Relaxed point defects in Li2MgNb4O8 (P2/m)

Each is one defect in a periodic cell, named by the atoms that it adds and removes. Nearby atoms may have rearranged, and its site needn't be the most stable one. Unless it was free, the lattice is the bulk crystal's, which may come from another functional.

One interstitial Nb atom (Li12Mg6Nb25O48, charge +5), loosely relaxed in r2SCAN:
91
Lattice="-10.0375 0 -0.0819 -5.0187 8.7524 -0.0409 -0.0299 0 -10.5217" pbc="T T T"
Li -5.035 0.003 -10.559
Li -10.055 5.83 -10.6
O -13.398 5.835 -9.391
O -13.394 8.751 -9.39
O -5.869 1.467 -9.279
O -8.363 2.94 -9.32
O -3.347 2.893 -9.279
O -10.891 4.367 -9.32
O -5.892 4.375 -9.278
O -8.356 5.839 -9.296
O -10.883 7.292 -9.337
O -5.903 7.294 -9.265
O -8.355 8.743 -9.294
O -0.873 1.457 -9.235
Nb -14.214 7.293 -8.091
Nb -6.725 0.003 -7.983
Nb -9.209 1.479 -8.043
Nb -4.202 1.467 -7.964
Nb -9.221 4.367 -8.005
Nb -4.191 4.36 -8.003
Nb -11.747 5.83 -8.024
Nb -9.232 7.292 -8.014
Nb -1.69 0.016 -7.894
Nb -6.722 2.921 -7.935
Nb -1.705 2.914 -7.894
Nb -6.71 5.819 -7.937
O -13.432 8.747 -6.79
O -8.46 2.913 -6.703
O -3.445 2.921 -6.662
O -3.395 5.841 -6.707
O -10.805 1.441 -6.62
O -5.844 1.473 -6.603
O -10.866 4.361 -6.645
O -5.788 4.392 -6.581
O -10.871 7.292 -6.636
O -8.463 5.846 -6.543
O -5.771 7.293 -6.48
O -8.461 8.736 -6.545
Mg -9.766 0.064 -5.345
Mg -5.321 0.063 -5.306
Mg -10.052 2.916 -5.347
Mg -5.034 2.917 -5.305
Mg -10.342 5.77 -5.348
Mg -4.746 5.771 -5.304
Nb -7.544 7.293 -5.326
O -9.317 7.291 -4.172
O -9.301 4.392 -4.074
O -6.627 5.851 -4.107
O -6.623 8.739 -4.11
O -4.281 1.44 -4.031
O -9.238 1.472 -4.048
O -11.644 2.921 -3.991
O -4.224 4.361 -4.006
O -4.215 7.293 -4.017
O -6.624 2.913 -3.949
O -11.693 5.837 -3.944
O -11.692 8.744 -3.945
Nb -8.359 0 -2.669
Nb -3.358 0.014 -2.675
Nb -10.884 1.467 -2.688
Nb -8.365 2.921 -2.716
Nb -3.345 2.909 -2.676
Nb -13.379 5.834 -2.71
Nb -8.378 5.814 -2.719
Nb -5.877 1.474 -2.608
Nb -10.894 4.354 -2.648
Nb -5.869 4.368 -2.648
Nb -10.913 7.291 -2.642
Nb -5.852 7.294 -2.639
O -9.214 1.466 -1.374
O -9.194 4.377 -1.374
O -6.732 5.844 -1.358
O -9.185 7.292 -1.387
O -6.731 8.747 -1.356
O -4.176 1.458 -1.333
O -6.721 2.941 -1.332
O -1.705 2.893 -1.291
O -4.198 4.367 -1.334
O -11.73 5.834 -1.343
O -4.204 7.294 -1.313
O -11.727 8.75 -1.343
Li -7.527 1.474 -0.066
Li -10.038 2.916 -0.086
Li -7.527 4.382 -0.065
Li -5.033 5.83 -0.052
Li -12.547 7.293 -0.106
Li -7.529 7.293 -0.065
Li -0.014 0.004 -0.012
Li -2.51 1.451 -0.025
Li -5.019 2.917 -0.046
Li -2.511 4.36 -0.024

One interstitial Nb atom (Li12Mg6Nb25O48, charge -1), loosely relaxed in r2SCAN:
91
Lattice="-10.0375 0 -0.0819 -5.0187 8.7524 -0.0409 -0.0299 0 -10.5217" pbc="T T T"
Li -7.587 1.452 -10.559
Li -10.097 2.905 -10.597
Li -7.565 4.353 -10.569
Li -10.109 5.824 -10.589
Li -12.621 7.298 -10.594
Li -5.049 2.895 -10.52
Li -2.568 4.347 -10.522
Li -5.092 5.827 -10.51
Li -7.576 7.294 -10.531
Li -10.066 8.749 -10.549
Li -0.135 0.024 -10.408
Li -2.512 1.422 -10.442
O -8.471 5.73 -9.463
O -10.886 1.565 -9.438
O -8.398 2.887 -9.393
O -5.889 4.296 -9.372
O -10.974 4.356 -9.396
O -11.008 7.297 -9.419
O -13.435 8.746 -9.434
O -5.9 1.433 -9.32
O -3.391 2.889 -9.328
O -3.419 5.822 -9.344
O -5.974 7.269 -9.279
O -8.397 8.703 -9.3
Nb -9.267 1.431 -8.078
Nb -9.295 4.306 -8.072
Nb -9.264 7.165 -8.093
Nb -6.767 2.888 -7.969
Nb -4.256 4.373 -8.016
Nb -11.804 5.81 -8.043
Nb -6.873 5.75 -8.025
Nb -4.249 7.294 -7.988
Nb -11.756 8.736 -8.035
Nb -4.219 1.443 -7.942
Nb -1.764 2.883 -7.935
Nb -6.83 8.648 -7.767
O -8.392 0.022 -6.743
O -8.515 2.882 -6.725
O -3.489 2.979 -6.665
O -8.569 5.726 -6.654
O -3.43 5.807 -6.687
O -10.834 1.447 -6.617
O -5.909 1.478 -6.581
O -10.913 4.339 -6.644
O -5.863 4.364 -6.577
O -10.893 7.251 -6.637
O -3.466 0.423 -6.21
O -5.511 7.423 -6.246
Nb -7.56 7.35 -5.736
Mg -10.101 2.92 -5.398
Mg -10.275 5.784 -5.392
Mg -5.238 0.047 -5.347
Mg -9.747 0.099 -5.329
Mg -5.046 2.915 -5.345
Mg -4.872 5.806 -5.333
O -9.243 1.498 -4.05
O -9.302 4.394 -4.099
O -9.301 7.309 -4.147
O -4.297 1.498 -3.98
O -11.651 2.926 -4.004
O -6.625 2.93 -3.958
O -4.239 4.385 -4.023
O -11.681 5.85 -3.982
O -6.619 5.893 -4.045
O -14.217 7.311 -4.035
O -6.623 8.729 -4.015
O -6.662 0.017 -3.93
Nb -8.36 0.016 -2.661
Nb -3.362 0.022 -2.68
Nb -8.367 2.943 -2.726
Nb -3.351 2.926 -2.67
Nb -10.895 4.379 -2.672
Nb -13.381 5.843 -2.719
Nb -8.376 5.845 -2.738
Nb -10.897 7.308 -2.662
Nb -5.881 1.481 -2.603
Nb -0.859 1.469 -2.6
Nb -5.874 4.396 -2.648
Nb -5.86 7.307 -2.628
O -9.21 1.49 -1.377
O -9.202 4.392 -1.394
O -11.734 5.839 -1.354
O -9.198 7.305 -1.384
O -6.717 0.016 -1.298
O -1.719 0.01 -1.296
O -4.183 1.467 -1.318
O -1.71 2.923 -1.297
O -6.735 2.951 -1.33
O -4.192 4.382 -1.328
O -6.735 5.852 -1.348
O -4.194 7.299 -1.3

One interstitial Nb atom (Li12Mg6Nb25O48, charge -3, atomic moments summing to 1.8 μB), loosely relaxed in r2SCAN:
91
Lattice="-10.0375 0 -0.0819 -5.0187 8.7524 -0.0409 -0.0299 0 -10.5217" pbc="T T T"
Li -7.581 7.305 -10.556
Li -2.509 1.433 -10.495
Li -5.102 5.826 -10.543
Li -0.122 0.035 -10.432
O -10.908 1.555 -9.416
O -8.416 2.919 -9.379
O -10.987 4.345 -9.39
O -8.499 5.794 -9.406
O -10.982 7.281 -9.42
O -13.46 8.745 -9.441
O -5.933 1.464 -9.34
O -3.411 2.895 -9.314
O -5.919 4.331 -9.338
O -3.44 5.816 -9.338
O -5.982 7.273 -9.254
O -8.395 8.736 -9.312
Nb -9.286 1.449 -8.067
Nb -9.317 4.34 -8.065
Nb -11.828 5.803 -8.066
Nb -9.327 7.265 -8.082
Nb -11.81 8.75 -8.072
Nb -4.263 1.45 -7.999
Nb -6.791 2.915 -7.965
Nb -4.276 4.37 -8.001
Nb -6.882 5.808 -7.992
Nb -4.261 7.296 -7.972
Nb -1.774 2.866 -7.927
Nb -6.782 8.592 -7.719
O -8.405 0.035 -6.738
O -8.532 2.906 -6.719
O -3.508 2.904 -6.669
O -10.94 4.322 -6.66
O -8.611 5.798 -6.686
O -3.429 5.794 -6.68
O -10.997 7.265 -6.733
O -10.838 1.443 -6.583
O -5.914 1.464 -6.61
O -5.871 4.366 -6.571
O -8.717 8.749 -6.614
O -5.492 7.433 -6.221
Nb -7.532 7.325 -5.462
Mg -10.071 2.919 -5.353
Mg -10.386 5.74 -5.419
Mg -10.315 8.749 -5.375
Mg -9.733 0.094 -5.274
Mg -5.048 2.907 -5.31
Mg -4.853 5.821 -5.285
O -9.533 7.156 -4.494
O -9.207 1.515 -4.05
O -9.304 4.392 -4.124
O -4.243 1.447 -4.047
O -11.621 2.928 -4.007
O -6.594 2.918 -3.958
O -4.217 4.374 -4.044
O -11.732 5.814 -3.983
O -6.551 5.889 -4.048
O -14.193 7.322 -4.02
O -6.555 8.748 -4
O -6.67 0.026 -3.936
Nb -8.395 5.96 -2.788
Nb -10.848 1.491 -2.652
Nb -3.32 2.92 -2.664
Nb -8.32 2.963 -2.705
Nb -10.878 4.391 -2.66
Nb -13.371 5.847 -2.688
Nb -10.801 7.292 -2.691
Nb -8.325 0.021 -2.635
Nb -5.825 1.454 -2.61
Nb -5.851 4.386 -2.633
Nb -5.823 7.326 -2.57
Nb -8.273 8.737 -2.629
O -9.191 4.396 -1.352
O -6.67 0.015 -1.28
O -9.164 1.512 -1.327
O -4.175 1.501 -1.275
O -6.696 2.934 -1.306
O -1.687 2.936 -1.258
O -4.174 4.376 -1.282
O -6.718 5.848 -1.301
O -11.71 5.854 -1.317
O -14.201 7.309 -1.321
O -9.153 7.316 -1.273
O -1.622 0.05 -1.191
Li -7.553 1.485 -0.08
Li -10.064 2.916 -0.095
Li -7.566 4.411 -0.106
Li -10.036 5.845 -0.137
Li -12.569 7.299 -0.124
Li -10.035 8.748 -0.106
Li -5.034 2.917 -0.049
Li -2.533 4.353 -0.036

One interstitial Nb atom (Li12Mg6Nb25O48, charge +2, atomic moments summing to 2.7 μB), loosely relaxed in r2SCAN:
91
Lattice="-10.0375 0 -0.0819 -5.0187 8.7524 -0.0409 -0.0299 0 -10.5217" pbc="T T T"
O -8.403 0.005 -9.372
O -10.927 7.297 -9.367
O -5.914 1.477 -9.305
O -0.905 1.46 -9.259
O -8.399 2.931 -9.345
O -3.382 2.905 -9.306
O -10.934 4.364 -9.347
O -5.924 4.38 -9.299
O -8.392 5.838 -9.326
O -3.384 5.832 -9.33
O -5.933 7.297 -9.283
O -8.392 8.751 -9.326
Nb -6.761 0.007 -7.99
Nb -9.248 1.467 -8.05
Nb -4.239 1.473 -7.991
Nb -9.259 4.368 -8.032
Nb -4.229 4.373 -8.009
Nb -11.778 5.834 -8.031
Nb -9.276 7.296 -8.045
Nb -4.208 7.297 -8.023
Nb -1.728 0.014 -7.9
Nb -6.763 2.929 -7.946
Nb -1.745 2.91 -7.905
Nb -6.747 5.827 -7.942
O -8.448 0.002 -6.739
O -8.503 2.915 -6.708
O -3.483 2.923 -6.667
O -3.429 5.837 -6.699
O -10.905 7.295 -6.651
O -3.54 0.018 -6.602
O -10.846 1.444 -6.62
O -5.877 1.477 -6.605
O -10.897 4.36 -6.646
O -5.828 4.392 -6.58
O -8.558 5.82 -6.642
O -5.723 7.294 -6.518
Mg -10.074 2.917 -5.352
Mg -10.3 5.788 -5.359
Mg -9.849 0.047 -5.344
Mg -5.281 0.049 -5.317
Mg -5.056 2.92 -5.311
Mg -4.828 5.791 -5.304
Nb -7.565 7.295 -5.34
O -9.254 1.477 -4.059
O -9.303 4.392 -4.08
O -9.391 7.295 -4.135
O -1.562 0.011 -3.977
O -4.284 1.446 -4.04
O -11.647 2.922 -3.994
O -6.63 2.915 -3.955
O -4.237 4.362 -4.017
O -11.7 5.837 -3.965
O -6.58 5.827 -4.016
O -4.226 7.295 -4.009
O -6.681 0 -3.922
Nb -8.372 0.006 -2.673
Nb -3.366 0.013 -2.674
Nb -8.367 2.927 -2.715
Nb -3.349 2.91 -2.674
Nb -10.902 4.372 -2.654
Nb -8.385 5.822 -2.715
Nb -5.884 1.466 -2.612
Nb -0.853 1.468 -2.59
Nb -5.874 4.366 -2.63
Nb -3.352 5.828 -2.632
Nb -10.92 7.292 -2.639
Nb -5.856 7.295 -2.612
O -9.216 1.475 -1.356
O -9.207 4.378 -1.364
O -9.2 7.294 -1.374
O -6.728 0.005 -1.293
O -1.719 0.002 -1.292
O -4.189 1.458 -1.322
O -6.731 2.933 -1.316
O -1.712 2.907 -1.277
O -4.199 4.361 -1.316
O -11.749 5.833 -1.333
O -6.738 5.838 -1.333
O -4.202 7.293 -1.296
Li -5.036 0.009 -0.054
Li -7.551 1.476 -0.07
Li -10.064 2.911 -0.089
Li -7.548 4.384 -0.067
Li -10.049 5.832 -0.093
Li -12.57 7.295 -0.111
Li -7.55 7.296 -0.065
Li -0.033 0.012 -0.002
Li -2.527 1.452 -0.026
Li -5.042 2.923 -0.048
Li -2.529 4.361 -0.027
Li -5.049 5.823 -0.043

One interstitial Nb atom (Li12Mg6Nb25O48, charge +4, atomic moments summing to 0.9 μB), relaxed in r2SCAN:
91
Lattice="-10.0375 0 -0.0819 -5.0187 8.7524 -0.0409 -0.0299 0 -10.5217" pbc="T T T"
O -13.379 5.82 -9.402
O -13.377 8.74 -9.402
O -5.859 1.455 -9.29
O -8.352 2.923 -9.331
O -3.336 2.885 -9.29
O -10.879 4.353 -9.33
O -5.879 4.363 -9.29
O -8.343 5.824 -9.312
O -10.873 7.28 -9.348
O -5.884 7.28 -9.286
O -8.346 8.734 -9.313
O -0.859 1.445 -9.248
Nb -14.209 7.282 -8.1
Nb -9.196 1.457 -8.047
Nb -4.184 1.452 -7.97
Nb -9.205 4.358 -8.011
Nb -4.179 4.355 -8.006
Nb -11.729 5.819 -8.026
Nb -9.212 7.279 -8.022
Nb -11.73 8.743 -8.026
Nb -1.677 0.003 -7.908
Nb -6.713 2.908 -7.941
Nb -1.696 2.901 -7.9
Nb -6.697 5.81 -7.946
O -13.418 8.732 -6.789
O -8.451 2.898 -6.706
O -3.434 2.91 -6.666
O -3.38 5.831 -6.708
O -10.797 1.427 -6.629
O -5.828 1.458 -6.604
O -10.851 4.348 -6.646
O -5.779 4.381 -6.586
O -8.46 5.832 -6.56
O -10.856 7.28 -6.646
O -8.451 8.721 -6.563
O -5.746 7.284 -6.502
Mg -9.774 0.041 -5.354
Mg -10.043 2.903 -5.352
Mg -5.298 0.041 -5.308
Mg -5.025 2.903 -5.31
Mg -10.311 5.765 -5.35
Mg -4.748 5.766 -5.313
Nb -7.533 7.279 -5.332
O -9.32 7.275 -4.159
O -9.235 1.459 -4.057
O -9.288 4.38 -4.074
O -6.617 5.838 -4.097
O -6.609 8.726 -4.101
O -4.269 1.425 -4.034
O -11.634 2.908 -3.996
O -6.613 2.897 -3.954
O -4.22 4.349 -4.016
O -11.686 5.827 -3.954
O -4.211 7.279 -4.016
O -11.686 8.728 -3.954
Nb -8.353 2.906 -2.72
Nb -3.335 2.898 -2.679
Nb -10.888 4.349 -2.656
Nb -5.864 4.356 -2.65
Nb -13.376 5.816 -2.717
Nb -8.371 5.803 -2.712
Nb -13.375 8.74 -2.718
Nb -8.371 8.749 -2.714
Nb -0.844 1.448 -2.61
Nb -5.868 1.451 -2.614
Nb -10.895 7.278 -2.644
Nb -5.855 7.279 -2.639
O -9.207 1.453 -1.372
O -9.19 4.362 -1.372
O -9.184 7.278 -1.374
O -4.168 1.443 -1.331
O -6.712 2.922 -1.33
O -1.695 2.884 -1.289
O -4.189 4.352 -1.33
O -11.727 5.819 -1.342
O -6.721 5.825 -1.347
O -4.193 7.28 -1.313
O -11.725 8.738 -1.341
O -6.723 8.735 -1.349
Li -7.518 1.46 -0.071
Li -10.029 2.905 -0.093
Li -7.509 4.363 -0.065
Li -10.026 5.814 -0.088
Li -5.019 5.807 -0.055
Li -12.538 7.28 -0.112
Li -7.519 7.278 -0.07
Li -15.05 8.749 -0.142
Li -10.019 8.745 -0.087
Li -2.505 1.444 -0.033
Li -5.014 2.907 -0.048
Li -2.501 4.347 -0.03

One interstitial Nb atom (Li12Mg6Nb25O48, charge -2, atomic moments summing to 0.9 μB), loosely relaxed in r2SCAN:
91
Lattice="-10.0375 0 -0.0819 -5.0187 8.7524 -0.0409 -0.0299 0 -10.5217" pbc="T T T"
Li -10.101 2.91 -10.602
Li -7.586 7.302 -10.564
Li -2.516 1.425 -10.488
Li -5.103 5.825 -10.531
Li -0.124 0.03 -10.426
O -10.918 1.537 -9.398
O -8.418 2.921 -9.374
O -10.986 4.34 -9.383
O -8.498 5.797 -9.406
O -10.978 7.28 -9.427
O -13.46 8.746 -9.439
O -5.93 1.463 -9.338
O -3.411 2.895 -9.312
O -5.924 4.334 -9.332
O -3.443 5.816 -9.335
O -8.4 8.732 -9.319
O -5.988 7.273 -9.247
Nb -9.279 1.447 -8.065
Nb -9.317 4.337 -8.061
Nb -11.826 5.805 -8.066
Nb -9.332 7.259 -8.083
Nb -11.807 8.747 -8.072
Nb -4.257 1.453 -7.997
Nb -6.791 2.913 -7.963
Nb -4.276 4.369 -8.001
Nb -6.885 5.81 -7.982
Nb -4.259 7.3 -7.972
Nb -1.778 2.866 -7.922
Nb -6.785 8.595 -7.72
O -8.4 0.034 -6.741
O -8.53 2.904 -6.714
O -3.506 2.908 -6.663
O -10.941 4.327 -6.658
O -8.616 5.806 -6.665
O -3.428 5.797 -6.679
O -10.993 7.268 -6.722
O -10.837 1.446 -6.584
O -5.91 1.461 -6.609
O -5.871 4.364 -6.566
O -8.715 8.738 -6.609
O -5.496 7.443 -6.219
Mg -10.077 2.92 -5.362
Mg -10.391 5.755 -5.423
Nb -7.531 7.323 -5.442
Mg -10.312 8.747 -5.371
Mg -9.715 0.098 -5.281
Mg -5.051 2.908 -5.316
Mg -4.844 5.827 -5.291
O -9.552 7.148 -4.416
O -9.302 4.386 -4.117
O -1.516 0.01 -3.96
O -9.202 1.517 -4.036
O -4.235 1.454 -4.047
O -11.622 2.934 -4
O -6.6 2.924 -3.957
O -4.208 4.382 -4.023
O -11.739 5.814 -3.979
O -6.523 5.879 -4.038
O -14.187 7.323 -4.015
O -6.69 0.032 -3.942
Nb -8.359 5.903 -2.817
Nb -3.318 2.92 -2.665
Nb -8.331 2.978 -2.711
Nb -10.879 4.394 -2.659
Nb -13.364 5.846 -2.686
Nb -10.875 7.295 -2.697
Nb -8.248 8.74 -2.66
Nb -8.326 0.033 -2.631
Nb -10.841 1.501 -2.648
Nb -5.827 1.455 -2.618
Nb -5.84 4.386 -2.634
Nb -5.814 7.335 -2.571
O -9.197 4.404 -1.366
O -9.154 7.299 -1.382
O -6.672 0.018 -1.287
O -9.159 1.525 -1.337
O -4.179 1.495 -1.293
O -6.707 2.943 -1.319
O -1.688 2.936 -1.265
O -4.176 4.376 -1.296
O -11.714 5.843 -1.321
O -6.718 5.843 -1.323
O -14.192 7.309 -1.325
O -1.617 0.052 -1.207
Li -7.553 1.49 -0.073
Li -7.564 4.409 -0.095
Li -10.036 5.845 -0.142
Li -12.578 7.297 -0.11
Li -10.03 8.748 -0.116
Li -5.038 2.911 -0.047
Li -2.536 4.349 -0.025

One interstitial Nb atom (Li12Mg6Nb25O48, charge -4, atomic moments summing to 0.9 μB), loosely relaxed in r2SCAN:
91
Lattice="-10.0375 0 -0.0819 -5.0187 8.7524 -0.0409 -0.0299 0 -10.5217" pbc="T T T"
Li -10.071 8.731 -10.594
Li -2.509 1.424 -10.482
Li -5.103 5.834 -10.543
Li -7.581 7.29 -10.541
Li -0.129 0.032 -10.43
O -8.439 0.008 -9.409
O -10.899 1.569 -9.43
O -8.411 2.907 -9.391
O -5.899 4.314 -9.368
O -10.981 4.353 -9.392
O -8.501 5.761 -9.417
O -10.993 7.303 -9.416
O -5.921 1.463 -9.348
O -3.404 2.887 -9.326
O -3.425 5.825 -9.347
O -8.386 8.693 -9.267
O -5.976 7.269 -9.245
Nb -9.286 1.437 -8.073
Nb -9.303 4.314 -8.066
Nb -11.807 5.815 -8.066
Nb -11.785 8.751 -8.063
Nb -4.26 1.441 -7.98
Nb -6.776 2.898 -7.973
Nb -4.262 4.37 -8.01
Nb -6.868 5.742 -8
Nb -9.239 7.2 -8.02
Nb -4.242 7.296 -7.983
Nb -1.774 2.868 -7.933
Nb -6.81 8.621 -7.716
O -8.399 0.035 -6.732
O -8.526 2.887 -6.721
O -3.505 2.939 -6.665
O -10.934 4.32 -6.659
O -8.556 5.705 -6.658
O -3.422 5.804 -6.682
O -10.952 7.252 -6.711
O -10.847 1.448 -6.59
O -5.922 1.481 -6.596
O -5.855 4.355 -6.564
O -3.639 0.217 -6.408
O -5.497 7.432 -6.254
Nb -7.566 7.3 -5.618
Mg -10.076 2.914 -5.36
Mg -10.39 5.732 -5.406
Mg -5.285 0.004 -5.328
Mg -9.76 0.09 -5.287
Mg -5.036 2.907 -5.311
Mg -4.869 5.824 -5.302
O -9.504 7.148 -4.507
O -9.223 1.512 -4.068
O -9.319 4.383 -4.131
O -4.231 4.384 -4.052
O -6.591 5.924 -4.086
O -4.256 1.466 -4.016
O -11.634 2.929 -4.014
O -6.596 2.918 -3.96
O -11.737 5.815 -3.984
O -14.202 7.327 -4.034
O -6.593 8.73 -4.032
O -6.661 0.026 -3.934
Nb -8.429 5.966 -2.785
Nb -10.863 1.491 -2.661
Nb -3.328 2.93 -2.658
Nb -8.327 2.955 -2.71
Nb -10.887 4.386 -2.659
Nb -13.385 5.856 -2.694
Nb -10.784 7.291 -2.688
Nb -8.334 0.021 -2.645
Nb -5.831 1.458 -2.599
Nb -5.867 4.394 -2.64
Nb -5.842 7.329 -2.589
Nb -8.301 8.74 -2.615
O -9.198 4.391 -1.352
O -6.677 0.014 -1.28
O -9.174 1.508 -1.33
O -4.177 1.503 -1.261
O -6.703 2.937 -1.308
O -1.693 2.938 -1.255
O -4.182 4.388 -1.28
O -11.717 5.86 -1.32
O -6.726 5.855 -1.308
O -14.217 7.315 -1.329
O -1.636 0.049 -1.193
O -9.157 7.32 -1.242
Li -7.552 1.48 -0.079
Li -10.061 2.923 -0.101
Li -7.568 4.407 -0.114
Li -10.045 5.859 -0.114
Li -12.563 7.309 -0.124
Li -5.029 2.915 -0.047
Li -2.533 4.358 -0.034

One interstitial O atom (Li12Mg6Nb24O49, charge -2), loosely relaxed in r2SCAN:
91
Lattice="-10.0375 0 -0.0819 -5.0187 8.7524 -0.0409 -0.0299 0 -10.5217" pbc="T T T"
Li -5.101 0.087 -10.55
Li -10.055 2.92 -10.552
Li -7.532 4.329 -10.571
Li -12.58 4.392 -10.575
Li -10.103 5.77 -10.599
Li -12.626 7.293 -10.612
Li -7.534 7.301 -10.571
Li -0.049 0.01 -10.463
Li -7.567 1.444 -10.534
Li -2.511 1.508 -10.533
Li -5.036 2.919 -10.512
Li -5.068 5.825 -10.504
O -9.296 7.308 -10.063
O -8.45 0.024 -9.312
O -10.896 1.494 -9.303
O -5.917 1.467 -9.284
O -8.389 2.874 -9.313
O -3.369 2.964 -9.273
O -5.879 4.344 -9.264
O -10.939 4.371 -9.32
O -8.196 5.522 -9.269
O -3.429 5.809 -9.269
O -5.917 7.295 -9.28
O -3.165 0.326 -9.231
O -11.346 7.295 -9.231
Nb -9.257 7.294 -8.212
Nb -9.25 1.463 -7.976
Nb -4.211 1.489 -7.957
Nb -9.233 4.351 -7.995
Nb -6.801 0.006 -7.89
Nb -1.726 0.029 -7.852
Nb -6.751 2.903 -7.896
Nb -1.733 2.932 -7.853
Nb -4.233 4.377 -7.936
Nb -11.818 5.836 -7.931
Nb -6.745 5.81 -7.892
Nb -4.251 7.294 -7.942
O -8.501 5.845 -6.711
O -8.504 8.739 -6.715
O -8.508 0.002 -6.629
O -10.86 1.471 -6.552
O -8.485 2.911 -6.636
O -3.466 2.929 -6.593
O -10.868 4.368 -6.578
O -3.486 5.833 -6.589
O -10.852 7.295 -6.627
O -5.846 1.466 -6.539
O -5.842 4.364 -6.514
O -5.847 7.293 -6.525
Mg -10.048 5.849 -5.415
Mg -10.046 8.736 -5.415
Mg -10.046 0.001 -5.343
Mg -10.056 2.919 -5.344
Mg -5.036 2.914 -5.303
Mg -5.024 5.834 -5.302
O -9.241 7.291 -4.189
O -9.234 1.459 -4.068
O -4.217 1.476 -4.066
O -9.236 4.354 -4.109
O -6.609 0.011 -3.997
O -11.605 2.917 -4
O -6.584 2.912 -3.956
O -4.214 4.373 -4.027
O -11.627 5.819 -4.037
O -6.557 5.817 -3.987
O -4.216 7.293 -4.029
O -1.539 0.012 -3.942
Nb -3.294 0.005 -2.775
Nb -13.343 5.832 -2.761
Nb -8.309 5.818 -2.818
Nb -10.853 7.291 -2.751
Nb -13.341 8.749 -2.761
Nb -10.848 1.464 -2.665
Nb -8.319 2.912 -2.722
Nb -3.299 2.915 -2.68
Nb -10.848 4.379 -2.687
Nb -5.829 1.443 -2.645
Nb -5.828 4.368 -2.624
Nb -5.833 7.287 -2.638
O -9.124 7.283 -1.694
O -4.137 1.434 -1.358
O -9.16 1.458 -1.351
O -11.701 2.927 -1.353
O -9.155 4.394 -1.399
O -11.688 5.848 -1.384
O -14.184 7.292 -1.402
O -11.689 8.736 -1.382
O -6.681 2.906 -1.315
O -4.138 4.371 -1.31
O -6.704 5.838 -1.347
O -6.703 8.745 -1.348

One interstitial O atom (Li12Mg6Nb24O49, charge -4), loosely relaxed in r2SCAN:
91
Lattice="-10.0375 0 -0.0819 -5.0187 8.7524 -0.0409 -0.0299 0 -10.5217" pbc="T T T"
Li -7.57 1.463 -10.561
Li -10.083 2.894 -10.581
Li -12.563 7.292 -10.596
Li -2.521 1.425 -10.479
Li -5.077 2.958 -10.541
Li -7.539 4.406 -10.513
Li -2.543 4.367 -10.519
Li -5.123 5.843 -10.457
Li -10.051 5.872 -10.529
Li -7.554 7.287 -10.462
Li -10.047 8.707 -10.527
Li -5.102 8.746 -10.471
O -8.378 0.008 -9.406
O -5.963 1.5 -9.364
O -8.417 2.881 -9.416
O -3.385 2.95 -9.376
O -10.963 4.345 -9.419
O -13.386 5.826 -9.44
O -10.919 7.293 -9.369
O -3.4 0.027 -9.284
O -0.9 1.471 -9.295
O -5.927 4.372 -9.342
O -8.413 5.801 -9.326
O -5.897 7.306 -9.244
Nb -9.266 1.426 -8.051
Nb -9.311 4.298 -8.071
Nb -14.16 7.293 -8.081
Nb -6.72 0.015 -7.974
Nb -4.31 1.558 -8.044
Nb -6.806 2.964 -7.966
Nb -4.25 4.424 -8.017
Nb -11.727 5.817 -8.013
Nb -1.768 2.89 -7.924
Nb -9.105 7.286 -7.889
Nb -6.855 5.936 -7.787
Nb -6.834 8.711 -7.814
O -8.4 0.042 -6.7
O -8.534 2.854 -6.711
O -3.507 2.986 -6.68
O -3.363 5.791 -6.67
O -3.663 0.398 -6.621
O -10.856 1.446 -6.571
O -5.937 1.533 -6.598
O -10.939 4.296 -6.622
O -8.679 5.455 -6.628
O -10.83 7.288 -6.561
O -5.838 4.391 -6.524
O -5.42 7.282 -6.483
O -7.588 7.314 -6.433
Mg -10.062 2.913 -5.376
Mg -9.963 0.007 -5.348
Mg -5.076 0.015 -5.317
Mg -5.045 2.92 -5.345
Mg -10.109 5.812 -5.348
Mg -4.936 5.816 -5.308
O -9.226 1.466 -4.07
O -9.259 4.358 -4.064
O -14.226 7.297 -4.075
O -9.272 7.287 -4.066
O -4.23 1.471 -4.036
O -11.602 2.914 -3.993
O -6.582 2.909 -3.951
O -4.206 4.371 -4.025
O -11.628 5.823 -3.983
O -6.6 0.001 -3.943
O -1.543 0.001 -3.91
O -6.567 5.82 -3.944
Nb -10.848 1.453 -2.654
Nb -8.326 2.911 -2.707
Nb -3.304 2.902 -2.666
Nb -13.356 5.831 -2.721
Nb -8.332 5.819 -2.713
Nb -13.35 8.75 -2.725
Nb -8.322 8.737 -2.716
Nb -5.824 1.447 -2.609
Nb -10.859 4.367 -2.647
Nb -5.83 4.367 -2.612
Nb -10.867 7.28 -2.646
Nb -5.841 7.289 -2.609
O -14.187 7.295 -1.368
O -6.685 0.006 -1.288
O -4.133 1.446 -1.31
O -9.161 1.465 -1.342
O -11.706 2.916 -1.339
O -6.687 2.916 -1.302
O -9.161 4.367 -1.348
O -4.143 4.359 -1.303
O -11.709 5.831 -1.326
O -6.689 5.838 -1.285
O -9.159 7.283 -1.344
O -1.664 0.012 -1.244
